Relaxed point defects in Mo2TeI2 (Cmcm)

Each is one defect in a periodic cell, named by the atoms that it adds and removes. Nearby atoms may have rearranged, and its site needn't be the most stable one. Unless it was free, the lattice is the bulk crystal's, which may come from another functional.

One interstitial Mo atom (I24Mo25Te12, charge -3, atomic moments summing to 0.8 μB), loosely relaxed in r2SCAN+rVV10:
61
Lattice="9.2255 -3.6195 0 0 0 13.3515 -9.2255 -10.8584 0" pbc="T T T"
Mo 3 -6.373 0.395
I -2.887 -12.783 0.669
Mo -0.076 -12.822 0.701
Mo 0.488 -5.585 0.708
I -6.464 -8.992 0.819
I -2.843 -5.512 0.844
Mo 7.799 -4.301 0.921
Mo -1.281 -7.765 1.208
Mo 1.333 -0.542 1.222
Mo 1.431 -8.041 1.279
Te -0.083 -2.882 1.617
Te -0.141 -10.218 1.679
I 2.921 -4.391 2.116
Te -0.058 -13.802 3.331
I -3.24 -8.533 3.325
Te 0.097 -6.591 3.294
I -5.866 -11.905 3.364
I 3.312 -8.715 3.365
I 6.109 -5.139 3.469
Te -0.011 -10.144 4.878
Te 0.212 -2.881 4.876
Mo -7.788 -11.355 5.424
Mo 1.379 -7.878 5.421
Mo -1.316 -7.812 5.382
Mo 7.975 -4.25 5.399
I -2.795 -12.77 5.837
I -2.745 -5.418 5.779
Mo 0.027 -12.781 5.921
I -6.398 -8.957 5.885
Mo 0.075 -5.568 5.895
I 2.891 -5.542 5.903
I -2.851 -9.031 7.407
Mo -0.032 -8.997 7.367
I 6.522 -5.539 7.447
Mo 0.117 -1.745 7.37
I 2.798 -9.14 7.511
I 2.923 -1.754 7.461
Mo -7.836 -10.276 7.903
Mo 1.359 -6.753 7.901
Mo -1.34 -6.684 7.85
Mo 7.915 -3.138 7.884
Te -0.053 -11.645 8.408
Te 0.069 -4.412 8.39
Te -0.097 -8.02 9.934
I 3.293 -5.956 9.875
Te 0.092 -0.746 9.946
I -5.926 -9.425 9.975
I -3.195 -5.814 9.969
I 5.938 -2.544 9.959
Te -0.036 -11.596 11.596
Te 0.103 -4.375 11.642
Mo 1.441 -6.736 11.928
Mo 7.926 -3.153 12.026
Mo -7.841 -10.253 12.098
Mo -1.289 -6.641 12.142
I 2.903 -9.147 12.422
I -2.821 -8.983 12.528
I 2.923 -1.706 12.548
Mo 0.037 -1.649 12.543
Mo 0.034 -8.956 12.581
I 5.604 -5.744 12.889

One interstitial Te atom (I24Mo24Te13, charge +2), loosely relaxed in r2SCAN+rVV10:
61
Lattice="9.2255 -3.6195 0 0 0 13.3515 -9.2255 -10.8584 0" pbc="T T T"
Mo 0.182 -12.691 0.79
I -6.239 -9.066 0.813
Mo 0.056 -5.478 0.824
I -2.642 -12.581 0.945
I -2.751 -5.391 0.919
I 2.869 -5.341 0.886
Mo -7.753 -11.391 1.235
Mo -1.276 -7.761 1.349
Mo 1.445 -7.72 1.344
Mo 7.993 -4.11 1.272
Te 0.087 -2.805 1.715
Te 0.142 -10.045 1.852
I 6.042 -4.995 3.226
Te 0.139 -13.729 3.333
I -3.187 -8.585 3.406
Te 0.062 -6.498 3.425
I 3.306 -1.344 3.352
I 3.316 -8.519 3.456
Te 0.065 -2.907 4.863
Te 0.032 -10.101 5.017
Mo 7.898 -4.242 5.3
Mo 1.351 -0.571 5.419
Mo -1.315 -7.803 5.506
Mo 1.39 -7.802 5.531
I -2.818 -12.733 5.666
Mo -0.052 -12.794 5.915
I -6.438 -9.065 5.929
I -2.789 -5.477 5.893
Mo 0.026 -5.523 6.007
I 2.836 -5.423 5.96
I 6.447 -5.648 7.21
Mo -0.026 -1.768 7.327
I 2.744 -1.785 7.422
I -2.812 -9.028 7.532
Mo 0.002 -8.925 7.508
I 2.805 -9.056 7.601
Mo 7.769 -3.208 7.747
Mo -7.947 -10.334 7.943
Mo -1.341 -6.655 7.979
Mo 1.364 -6.664 7.999
Te -0.003 -11.648 8.374
Te 0.022 -4.352 8.489
I 5.316 -3.047 9.33
I -5.948 -9.583 9.959
Te -0.093 -0.697 10
Te 0.021 -7.905 10.101
I 3.263 -5.968 10.082
I -3.214 -5.892 10.092
Te -2.279 -11.898 10.516
Te 0.399 -11.431 11.7
Te 0.014 -4.32 11.684
Mo -7.756 -10.278 12.119
Mo -1.163 -13.739 12.198
Mo -1.303 -6.628 12.212
Mo 1.406 -6.603 12.208
I 2.894 -1.797 12.519
I 6.468 -5.206 12.552
Mo 0.066 -1.644 12.615
I -2.727 -8.991 12.663
Mo 0.102 -8.855 12.73
I 2.933 -8.92 12.66

One interstitial Te atom (I24Mo24Te13, charge -2), relaxed in r2SCAN+rVV10:
61
Lattice="9.2255 -3.6195 0 0 0 13.3515 -9.2255 -10.8584 0" pbc="T T T"
I -2.84 -5.607 0.534
Mo 0.096 -12.757 0.698
I -2.733 -12.541 0.688
Mo -0.077 -5.565 0.709
I -6.312 -9.132 0.791
I 2.749 -5.405 0.893
Mo -1.359 -7.865 1.153
Mo 7.877 -4.074 1.211
Mo 1.348 -0.61 1.219
Mo 1.324 -7.806 1.253
Te 0.026 -10.133 1.725
Te -0.176 -2.85 1.731
Te 0.071 -13.744 3.324
I -3.259 -8.649 3.326
I 3.13 -8.612 3.325
Te -0.124 -6.553 3.325
I 5.899 -4.364 3.325
Te -2.787 -4.162 3.317
I 3.193 -1.456 3.326
Te 0.026 -10.137 4.923
Te -0.172 -2.849 4.917
Mo 1.324 -7.806 5.394
Mo 7.877 -4.074 5.431
Mo 1.35 -0.606 5.426
Mo -1.355 -7.865 5.493
I 2.754 -5.411 5.75
I -6.31 -9.135 5.865
Mo -0.078 -5.564 5.935
Mo 0.096 -12.757 5.956
I -2.729 -12.536 5.958
I -2.838 -5.607 6.116
Mo 0.101 -8.991 7.414
I 2.909 -9.006 7.404
I 2.814 -1.9 7.446
Mo -0.007 -1.715 7.381
I 6.388 -5.333 7.456
I -2.719 -9.155 7.585
Mo -1.271 -13.876 7.932
Mo -7.804 -10.355 7.909
Mo 1.395 -6.671 7.867
Mo -1.298 -6.776 8.012
Te 0.17 -11.626 8.429
Te -0.012 -4.396 8.403
I -3.167 -13.038 9.999
I -5.863 -9.654 10.002
Te 0.196 -8.023 9.998
I -3.255 -6.002 9.998
I 3.3 -5.843 9.994
Te 0.042 -0.748 10.001
Te 0.172 -11.626 11.576
Te -0.015 -4.399 11.594
Mo -1.296 -6.779 11.984
Mo -1.27 -13.878 12.065
Mo -7.805 -10.356 12.097
Mo 1.394 -6.672 12.129
I -2.719 -9.156 12.411
I 6.384 -5.337 12.542
Mo 0.098 -8.985 12.586
I 2.909 -9.004 12.598
I 2.81 -1.901 12.55
Mo -0.01 -1.721 12.617

One interstitial Te atom (I24Mo24Te13, charge +1, atomic moments summing to 0.7 μB), loosely relaxed in r2SCAN+rVV10:
61
Lattice="9.2255 -3.6195 0 0 0 13.3515 -9.2255 -10.8584 0" pbc="T T T"
Mo 0.178 -12.692 0.813
I -6.245 -9.049 0.769
Mo 0.08 -5.476 0.801
I 2.895 -5.365 0.837
I -2.73 -5.365 0.919
I -2.631 -12.596 1.116
Mo -7.736 -11.385 1.212
Mo -1.267 -7.744 1.345
Mo 1.449 -7.729 1.318
Mo 8.016 -4.135 1.316
Te 0.139 -2.819 1.716
Te 0.132 -10.038 1.834
Te 0.212 -13.742 3.336
I -5.85 -12.167 3.333
I 6.086 -5.066 3.259
I -3.18 -8.573 3.391
I 3.34 -8.521 3.428
Te 0.099 -6.489 3.408
Te 0.147 -2.905 4.881
Te 0.052 -10.095 4.993
Mo 7.963 -4.242 5.283
Mo 1.422 -0.557 5.429
Mo -1.296 -7.794 5.484
Mo 1.406 -7.802 5.52
I -2.781 -12.736 5.634
Mo 0.008 -12.78 5.902
I -6.397 -9.032 5.945
I -2.766 -5.461 5.88
Mo 0.053 -5.526 6.002
I 2.869 -5.44 5.98
I 6.481 -5.639 7.175
Mo 0.02 -1.747 7.348
I -2.809 -9.022 7.501
Mo 0.007 -8.949 7.476
I 2.779 -1.751 7.467
I 2.814 -9.078 7.582
Mo 7.806 -3.184 7.714
Mo -7.945 -10.303 7.921
Mo -1.33 -6.663 7.963
Mo 1.371 -6.688 7.996
Te -0.16 -11.668 8.396
Te 0.037 -4.36 8.478
I 5.374 -3.116 9.24
I -6.011 -9.476 9.962
Te -0.152 -0.628 10.018
Te -0.002 -7.931 10.085
I 3.282 -5.986 10.075
I -3.218 -5.882 10.081
Te -2.743 -11.959 10.802
Te 0.221 -11.465 11.7
Te 0.024 -4.319 11.666
Mo -7.81 -10.248 12.102
Mo -1.301 -6.624 12.204
Mo 1.4 -6.626 12.175
Mo -1.242 -13.748 12.282
I 2.878 -1.763 12.453
I 2.903 -8.964 12.628
I 6.455 -5.245 12.614
Mo 0.051 -1.638 12.617
I -2.754 -8.965 12.694
Mo 0.077 -8.866 12.718

One interstitial Te atom (I24Mo24Te13, charge -1, atomic moments summing to 0.7 μB), loosely relaxed in r2SCAN+rVV10:
61
Lattice="9.2255 -3.6195 0 0 0 13.3515 -9.2255 -10.8584 0" pbc="T T T"
I -2.726 -12.532 0.65
I -2.797 -5.57 0.563
Mo 0.095 -12.761 0.69
Mo -0.031 -5.568 0.711
I -6.316 -9.144 0.79
I 2.789 -5.45 0.909
Mo -1.344 -7.859 1.157
Mo 7.879 -4.069 1.197
Mo 1.339 -0.609 1.228
Mo 1.342 -7.832 1.253
Te 0.009 -10.143 1.723
Te -0.164 -2.859 1.729
Te 0.063 -13.734 3.323
I 3.106 -8.801 3.331
I -3.248 -8.615 3.322
Te -0.095 -6.561 3.323
I 5.891 -4.212 3.316
Te -3.154 -3.895 3.322
I 3.183 -1.435 3.328
Te 0.003 -10.144 4.927
Te -0.166 -2.859 4.917
Mo 1.338 -7.832 5.398
Mo 7.876 -4.071 5.442
Mo 1.338 -0.609 5.418
Mo -1.346 -7.858 5.49
I 2.794 -5.46 5.737
I -6.32 -9.142 5.859
Mo -0.034 -5.569 5.938
Mo 0.089 -12.762 5.956
I -2.73 -12.532 5.996
I -2.799 -5.571 6.086
Mo 0.094 -8.995 7.416
I 2.906 -9.03 7.41
I 2.803 -1.906 7.432
Mo -0.018 -1.724 7.387
I 6.387 -5.338 7.458
I -2.724 -9.133 7.577
Mo -1.274 -13.886 7.943
Mo -7.805 -10.363 7.905
Mo 1.414 -6.687 7.87
Mo -1.286 -6.763 7.996
Te 0.167 -11.633 8.428
Te 0.018 -4.401 8.404
I -3.164 -13.045 9.997
I -5.866 -9.667 10
Te 0.191 -8.015 10
I -3.224 -5.989 10.001
I 3.314 -5.876 10.001
Te 0.053 -0.763 10
Te 0.172 -11.634 11.569
Te 0.017 -4.405 11.595
Mo -1.281 -6.767 12.005
Mo -1.27 -13.887 12.051
Mo -7.802 -10.365 12.095
Mo 1.416 -6.689 12.132
I -2.718 -9.136 12.42
I 6.389 -5.343 12.536
Mo 0.097 -8.995 12.586
I 2.91 -9.031 12.595
I 2.805 -1.907 12.568
Mo -0.018 -1.727 12.61

One interstitial I atom (I25Mo24Te12, charge +1), loosely relaxed in r2SCAN+rVV10:
61
Lattice="9.2255 -3.6195 0 0 0 13.3515 -9.2255 -10.8584 0" pbc="T T T"
Mo 0.01 -12.771 0.704
I -6.413 -8.945 0.743
Mo 0.115 -5.573 0.72
I 2.936 -5.604 0.662
I -2.768 -12.803 0.776
I -2.704 -5.399 0.825
Mo -7.792 -11.341 1.184
Mo 1.39 -7.883 1.212
Mo -1.308 -7.794 1.238
Mo 7.997 -4.266 1.219
Te -0.039 -10.14 1.745
Te 0.276 -2.892 1.713
Te 0.023 -13.762 3.333
I -5.895 -11.569 3.334
I 3.267 -8.688 3.341
I -3.229 -8.496 3.337
Te 0.108 -6.562 3.337
I 6.337 -5.56 3.344
I 4.239 -3.472 3.34
Te -0.036 -10.136 4.931
Te 0.28 -2.892 4.953
Mo -1.307 -7.793 5.436
Mo 7.999 -4.265 5.45
Mo -7.788 -11.341 5.482
Mo 1.395 -7.882 5.464
I -2.763 -12.792 5.893
I -6.411 -8.945 5.926
I -2.704 -5.397 5.851
Mo 0.013 -12.77 5.963
Mo 0.115 -5.573 5.953
I 2.936 -5.6 6.006
Mo -0.008 -8.988 7.419
Mo 0.137 -1.739 7.426
I 2.812 -9.143 7.531
I -2.82 -9.01 7.461
I 6.545 -5.534 7.489
I 2.944 -1.72 7.504
Mo -1.301 -6.672 7.915
Mo 7.922 -3.134 7.929
Mo -7.83 -10.259 7.952
Mo 1.398 -6.767 7.956
Te -0.061 -11.635 8.434
Te 0.136 -4.406 8.425
I -5.961 -9.403 10.011
Te -0.026 -8.007 10.013
I 3.331 -6.037 10.015
I -3.176 -5.848 10.012
I 5.99 -2.442 10.007
Te 0.086 -0.748 10.009
Te -0.058 -11.634 11.585
Te 0.137 -4.41 11.599
Mo -7.83 -10.26 12.068
Mo 1.398 -6.771 12.071
Mo -1.299 -6.676 12.113
Mo 7.925 -3.135 12.089
I 2.814 -9.142 12.5
I 6.546 -5.535 12.53
I 2.943 -1.722 12.515
I -2.821 -9.012 12.567
Mo -0.009 -8.991 12.609
Mo 0.138 -1.741 12.593

One interstitial I atom (I25Mo24Te12, charge -1), loosely relaxed in r2SCAN+rVV10:
61
Lattice="9.2255 -3.6195 0 0 0 13.3515 -9.2255 -10.8584 0" pbc="T T T"
I 2.891 -5.686 0.512
Mo -0.102 -12.795 0.728
I -6.527 -8.866 0.702
Mo 0.106 -5.574 0.708
I -2.906 -12.932 0.905
I -2.714 -5.347 0.877
Mo -7.792 -11.307 1.201
Mo 1.332 -7.904 1.177
Mo -1.356 -7.763 1.265
Mo 7.986 -4.34 1.258
Te -0.125 -10.139 1.746
Te 0.351 -2.886 1.716
Te 0.009 -13.794 3.337
I -5.793 -11.465 3.345
I 3.217 -8.695 3.341
I -3.28 -8.423 3.338
Te 0.135 -6.549 3.339
I 6.381 -5.48 3.34
I 3.262 -4.051 3.332
Te -0.118 -10.136 4.929
Te 0.359 -2.882 4.961
Mo -1.353 -7.763 5.408
Mo 7.99 -4.335 5.413
Mo -7.785 -11.304 5.477
Mo 1.337 -7.9 5.499
I -2.903 -12.921 5.765
I -2.714 -5.348 5.799
Mo -0.098 -12.791 5.946
I -6.524 -8.863 5.982
Mo 0.104 -5.571 5.969
I 2.891 -5.678 6.165
I -2.951 -8.969 7.386
Mo -0.134 -9.002 7.415
I 6.513 -5.598 7.442
Mo 0.107 -1.734 7.42
I 2.913 -1.649 7.539
I 2.686 -9.204 7.588
Mo -1.389 -6.662 7.892
Mo 7.814 -3.175 7.882
Mo -7.946 -10.228 7.957
Mo 1.303 -6.816 8.016
Te -0.244 -11.644 8.423
Te 0.078 -4.416 8.432
I -6.084 -9.31 10.015
Te -0.215 -8.043 10.012
I 3.258 -6.096 10.015
I -3.262 -5.805 10.011
I 5.855 -2.544 10.009
Te -0.027 -0.739 10.013
Te -0.248 -11.645 11.604
Te 0.083 -4.418 11.598
Mo 1.303 -6.82 12.011
Mo -7.946 -10.23 12.072
Mo -1.386 -6.662 12.135
Mo 7.815 -3.18 12.141
I 2.683 -9.209 12.439
I 2.913 -1.65 12.491
I -2.954 -8.968 12.639
Mo -0.139 -9.003 12.612
I 6.516 -5.605 12.574
Mo 0.11 -1.736 12.608

Mo in place of one Te atom (I24Mo25Te11, charge +2), relaxed in r2SCAN+rVV10:
60
Lattice="9.2255 -3.6195 0 0 0 13.3515 -9.2255 -10.8584 0" pbc="T T T"
Mo -0.016 -12.591 0.623
I -2.822 -12.612 0.695
I -6.432 -9.011 0.668
I -2.826 -5.458 0.83
Mo -0.02 -5.525 0.757
I 2.779 -5.422 0.839
Mo -7.921 -11.337 1.168
Mo -1.364 -7.812 1.246
Mo 1.35 -7.797 1.246
Mo 7.871 -4.094 1.174
Te -0.031 -2.788 1.727
Te 0.004 -10.091 1.766
Te -0.014 -13.675 3.297
I -6.024 -12.068 3.286
I -3.254 -8.587 3.336
I 3.245 -8.548 3.344
Te -0.011 -6.53 3.347
I 5.976 -4.817 3.292
Te -0.031 -2.839 4.903
Te 0.008 -10.104 4.966
Mo -1.359 -7.807 5.448
Mo 7.868 -4.131 5.423
Mo 1.316 -0.521 5.425
Mo 1.352 -7.794 5.452
I -2.814 -12.632 5.884
I -6.437 -9.031 5.9
Mo -0.018 -5.529 5.946
I -2.827 -5.445 5.873
I 2.791 -5.416 5.876
Mo -0.014 -12.745 5.992
Mo -0.002 -8.945 7.438
I 6.381 -5.397 7.435
I 2.785 -1.797 7.439
Mo -0.03 -1.711 7.381
I -2.817 -9.051 7.488
I 2.81 -9.027 7.503
Mo -1.368 -13.902 7.918
Mo -7.904 -10.296 7.922
Mo -1.368 -6.682 7.921
Mo 1.34 -6.669 7.922
Te -0.028 -4.364 8.429
Te -0.008 -11.585 8.63
I -3.313 -13.112 9.981
I -5.961 -9.524 9.98
Te -0.004 -7.964 10.043
I -3.262 -5.931 10.024
I 3.234 -5.889 10.029
Te -0.036 -0.82 9.976
Mo -0.041 -12.081 11.537
Te -0.026 -4.374 11.623
Mo -7.826 -10.306 11.941
Mo 7.762 -3.069 11.954
Mo -1.366 -6.682 12.121
Mo 1.344 -6.665 12.121
I -2.775 -9.084 12.517
I 2.777 -9.053 12.523
Mo 0.002 -8.934 12.637
I 6.37 -5.509 12.605
I 2.787 -1.894 12.589
Mo -0.035 -1.695 12.598

Mo in place of one Te atom (I24Mo25Te11, charge -2), loosely relaxed in r2SCAN+rVV10:
60
Lattice="9.2255 -3.6195 0 0 0 13.3515 -9.2255 -10.8584 0" pbc="T T T"
Mo -0.001 -5.525 0.721
I -2.847 -12.614 0.8
I -2.821 -5.441 0.789
I 2.82 -5.436 0.797
Mo -0.009 -12.795 0.859
I -6.45 -9.045 0.939
Mo -1.348 -7.798 1.238
Mo 1.349 -7.797 1.243
Mo 7.878 -4.187 1.223
Mo 1.209 -0.501 1.353
Te -0.06 -2.88 1.747
Te -0.002 -10.104 1.77
Mo -0.904 -13.573 3.339
I -3.256 -8.58 3.33
I 3.278 -8.552 3.335
Te -0.001 -6.516 3.333
I 6.001 -4.678 3.336
I 3.14 -1.278 3.346
Te -0.006 -10.112 4.898
Te -0.064 -2.877 4.93
Mo 1.21 -0.501 5.332
Mo -1.349 -7.803 5.423
Mo 1.347 -7.803 5.423
Mo 7.876 -4.183 5.455
I -6.455 -9.042 5.745
Mo -0.016 -12.792 5.831
I -2.858 -12.618 5.891
Mo -0.004 -5.529 5.944
I -2.825 -5.446 5.877
I 2.816 -5.438 5.871
Mo -0.004 -8.984 7.379
I 2.818 -1.766 7.397
Mo 0.011 -1.694 7.43
I 2.81 -9.061 7.466
I -2.823 -9.046 7.466
I 6.408 -5.433 7.579
Mo -1.339 -13.894 7.92
Mo -7.872 -10.274 7.861
Mo -1.343 -6.691 7.911
Mo 1.342 -6.697 7.91
Te 0.012 -11.593 8.406
Te 0.012 -4.38 8.415
I -3.249 -13.1 10.019
I -5.957 -9.507 10.015
Te 0 -7.97 10.01
I -3.253 -5.918 10.006
I 3.247 -5.941 10.01
Te 0.064 -0.65 10.016
Te 0.02 -11.598 11.633
Te 0.014 -4.375 11.602
Mo -1.335 -13.892 12.118
Mo -1.34 -6.688 12.104
Mo 1.343 -6.693 12.11
Mo -7.866 -10.275 12.175
I 6.409 -5.43 12.448
I -2.822 -9.043 12.549
I 2.812 -9.056 12.551
Mo -0.004 -8.98 12.64
I 2.818 -1.77 12.635
Mo 0.014 -1.693 12.601

Mo in place of one Te atom (I24Mo25Te11, charge -4), loosely relaxed in r2SCAN+rVV10:
60
Lattice="9.2255 -3.6195 0 0 0 13.3515 -9.2255 -10.8584 0" pbc="T T T"
Mo 0.006 -5.52 0.726
Mo 0.003 -12.738 0.817
I -6.415 -9.029 0.832
I -2.81 -5.441 0.804
I 2.823 -5.44 0.797
I -2.804 -12.658 0.853
Mo -1.331 -7.809 1.241
Mo 1.345 -7.807 1.24
Mo 7.892 -4.149 1.272
Mo 1.347 -0.53 1.253
Te 0.006 -2.868 1.734
Te 0.006 -10.128 1.783
Mo 0.033 -13.996 3.296
I -6.034 -12.06 3.343
I -3.255 -8.59 3.332
I 3.283 -8.578 3.335
Te 0.011 -6.522 3.333
I 6.007 -4.845 3.341
Te 0.007 -10.13 4.893
Te 0.012 -2.869 4.946
Mo -1.332 -7.81 5.417
Mo 1.347 -7.81 5.426
Mo 7.911 -4.143 5.405
Mo 1.336 -0.524 5.425
I -2.802 -12.653 5.822
I -6.416 -9.023 5.843
Mo 0.004 -12.757 5.853
Mo 0.005 -5.524 5.941
I -2.812 -5.44 5.86
I 2.825 -5.447 5.872
Mo 0.001 -9.007 7.376
Mo 0.001 -1.681 7.435
I -2.815 -9.06 7.454
I 2.815 -9.06 7.481
I 6.388 -5.424 7.536
I 2.842 -1.798 7.558
Mo -1.347 -13.899 7.916
Mo -7.883 -10.276 7.923
Mo -1.335 -6.701 7.904
Mo 1.33 -6.701 7.912
Te -0.005 -11.595 8.422
Te -0.002 -4.385 8.412
I -3.257 -13.097 10.014
I -5.947 -9.455 10.014
Te -0.009 -7.988 10.007
I -3.265 -5.937 10.004
I 3.248 -5.945 10.01
Te -0.006 -0.671 10.017
Te -0.003 -11.601 11.602
Te -0.002 -4.378 11.604
Mo -1.349 -13.897 12.115
Mo -7.88 -10.276 12.106
Mo -1.33 -6.7 12.109
Mo 1.326 -6.698 12.108
I 2.814 -9.058 12.54
I 6.386 -5.43 12.471
I 2.841 -1.804 12.458
I -2.814 -9.066 12.558
Mo 0 -9.002 12.644
Mo 0 -1.686 12.598

Mo in place of one Te atom (I24Mo25Te11, charge +1, atomic moments summing to 0.8 μB), relaxed in r2SCAN+rVV10:
60
Lattice="9.2255 -3.6195 0 0 0 13.3515 -9.2255 -10.8584 0" pbc="T T T"
Mo -0.012 -12.578 0.611
I -2.822 -12.612 0.72
I -6.426 -9.009 0.703
Mo -0.02 -5.544 0.736
I -2.832 -5.46 0.816
I 2.786 -5.438 0.821
Mo -7.919 -11.34 1.174
Mo -1.369 -7.818 1.228
Mo 1.346 -7.81 1.228
Mo 7.877 -4.092 1.175
Te -0.032 -2.792 1.716
Te -0.004 -10.093 1.754
Te -0.013 -13.681 3.314
I -6.017 -12.076 3.304
I -3.262 -8.59 3.335
I 3.241 -8.57 3.341
Te -0.011 -6.537 3.337
I 5.979 -4.823 3.303
Te -0.029 -2.839 4.911
Te 0 -10.107 4.957
Mo -1.362 -7.807 5.439
Mo 1.347 -7.798 5.444
Mo 7.874 -4.133 5.439
Mo 1.314 -0.521 5.439
I -2.817 -12.637 5.894
I -6.437 -9.028 5.901
Mo -0.018 -5.53 5.938
I -2.829 -5.442 5.866
I 2.794 -5.423 5.87
Mo -0.015 -12.745 5.999
Mo -0.007 -8.947 7.427
Mo -0.025 -1.709 7.395
I -2.821 -9.055 7.481
I 2.806 -9.035 7.496
I 6.385 -5.401 7.454
I 2.79 -1.79 7.464
Mo -1.367 -13.9 7.93
Mo -7.903 -10.287 7.931
Mo -1.37 -6.685 7.913
Mo 1.337 -6.675 7.916
Te -0.027 -4.37 8.414
Te -0.015 -11.583 8.632
I -3.307 -13.094 9.987
I -5.962 -9.495 9.987
Te -0.011 -7.968 10.024
I -3.266 -5.927 10.011
I 3.237 -5.899 10.018
Te -0.027 -0.786 9.988
Mo -0.021 -11.999 11.596
Te -0.024 -4.375 11.62
Mo -1.454 -13.902 11.971
Mo -7.817 -10.29 11.966
Mo -1.369 -6.693 12.111
Mo 1.339 -6.683 12.111
I -2.791 -9.093 12.507
I 2.775 -9.075 12.511
Mo -0.007 -8.966 12.602
I 6.376 -5.5 12.597
I 2.79 -1.893 12.587
Mo -0.03 -1.683 12.597

Mo in place of one Te atom (I24Mo25Te11, charge -1, atomic moments summing to 0.9 μB), loosely relaxed in r2SCAN+rVV10:
60
Lattice="9.2255 -3.6195 0 0 0 13.3515 -9.2255 -10.8584 0" pbc="T T T"
I -2.844 -12.624 0.711
Mo -0.011 -5.527 0.726
Mo -0.016 -12.789 0.8
I -2.829 -5.446 0.789
I 2.807 -5.436 0.813
I -6.455 -9.044 0.906
Mo -1.359 -7.802 1.236
Mo 1.339 -7.802 1.246
Mo 7.847 -4.163 1.155
Mo 1.207 -0.493 1.331
Te -0.098 -2.861 1.736
Te -0.018 -10.112 1.763
Mo -0.724 -13.71 3.343
I -3.262 -8.578 3.331
I 3.264 -8.561 3.335
Te -0.013 -6.518 3.333
I 6.038 -4.6 3.338
I 3.12 -1.253 3.344
Te -0.021 -10.116 4.905
Te -0.1 -2.858 4.945
Mo -1.359 -7.803 5.427
Mo 1.341 -7.805 5.42
Mo 1.209 -0.494 5.353
Mo 7.844 -4.159 5.525
I -6.459 -9.043 5.775
Mo -0.022 -12.783 5.883
Mo -0.011 -5.531 5.94
I -2.829 -5.444 5.878
I 2.807 -5.436 5.86
I -2.851 -12.624 5.975
Mo -0.005 -8.975 7.386
I 2.816 -1.78 7.417
Mo 0.015 -1.698 7.441
I 2.81 -9.053 7.462
I -2.822 -9.045 7.476
I 6.406 -5.43 7.632
Mo -7.855 -10.282 7.878
Mo -1.349 -6.688 7.911
Mo 1.342 -6.694 7.904
Mo -1.326 -13.893 7.966
Te 0.036 -11.59 8.424
Te 0.01 -4.382 8.415
I -3.239 -13.082 10.016
I -5.943 -9.514 10.015
Te 0.002 -7.964 10.01
I -3.252 -5.915 10.006
I 3.237 -5.94 10.011
Te 0.091 -0.674 10.017
Te 0.04 -11.596 11.611
Te 0.011 -4.379 11.602
Mo -1.325 -13.894 12.068
Mo -1.347 -6.687 12.105
Mo 1.342 -6.691 12.117
Mo -7.852 -10.286 12.156
I 6.406 -5.43 12.395
I -2.823 -9.045 12.542
I 2.807 -9.052 12.555
Mo -0.007 -8.974 12.634
I 2.815 -1.785 12.617
Mo 0.015 -1.701 12.592

Mo in place of one Te atom (I24Mo25Te11, charge -3, atomic moments summing to 0.8 μB), loosely relaxed in r2SCAN+rVV10:
60
Lattice="9.2255 -3.6195 0 0 0 13.3515 -9.2255 -10.8584 0" pbc="T T T"
I -6.391 -8.999 0.631
Mo 0.011 -5.528 0.722
Mo 0.04 -12.806 0.776
I -2.802 -5.451 0.825
I 2.829 -5.444 0.767
I -2.792 -12.682 0.929
Mo -7.853 -11.366 1.086
Mo 1.36 -7.807 1.228
Mo -1.321 -7.817 1.25
Mo 7.986 -4.141 1.316
Te 0.108 -2.861 1.718
Te 0.041 -10.134 1.761
Mo 0.335 -14.012 3.341
I -6.161 -11.696 3.34
I -3.241 -8.594 3.332
I 3.29 -8.568 3.333
Te 0.036 -6.527 3.333
I 6.049 -4.914 3.339
Te 0.042 -10.136 4.899
Te 0.107 -2.863 4.956
Mo -1.321 -7.819 5.408
Mo 1.362 -7.81 5.435
Mo 7.985 -4.141 5.361
Mo -7.851 -11.371 5.59
I -2.791 -12.679 5.748
I -2.802 -5.452 5.838
Mo 0.042 -12.8 5.893
Mo 0.011 -5.532 5.946
I 2.83 -5.448 5.9
I -6.391 -9 6.043
I -2.811 -9.072 7.436
Mo 0 -9.005 7.377
I 2.81 -9.056 7.5
I 6.363 -5.432 7.451
Mo -0.043 -1.702 7.466
I 2.797 -1.815 7.693
Mo -1.407 -13.909 7.889
Mo -1.351 -6.711 7.894
Mo 1.327 -6.702 7.921
Mo -7.935 -10.277 8.027
Te -0.078 -11.593 8.431
Te -0.032 -4.397 8.417
I -3.309 -13.132 10.013
I -5.987 -9.414 10.011
Te -0.03 -7.981 10.007
I -3.274 -5.959 10.004
I 3.234 -5.932 10.01
Te -0.162 -0.692 10.014
Te -0.08 -11.597 11.591
Te -0.032 -4.391 11.601
Mo -7.934 -10.277 11.998
Mo -1.408 -13.909 12.138
Mo -1.347 -6.708 12.12
Mo 1.323 -6.698 12.097
I 2.799 -1.812 12.332
I 2.807 -9.054 12.513
I -2.814 -9.072 12.577
Mo -0.003 -9.001 12.635
I 6.361 -5.43 12.575
Mo -0.042 -1.702 12.563
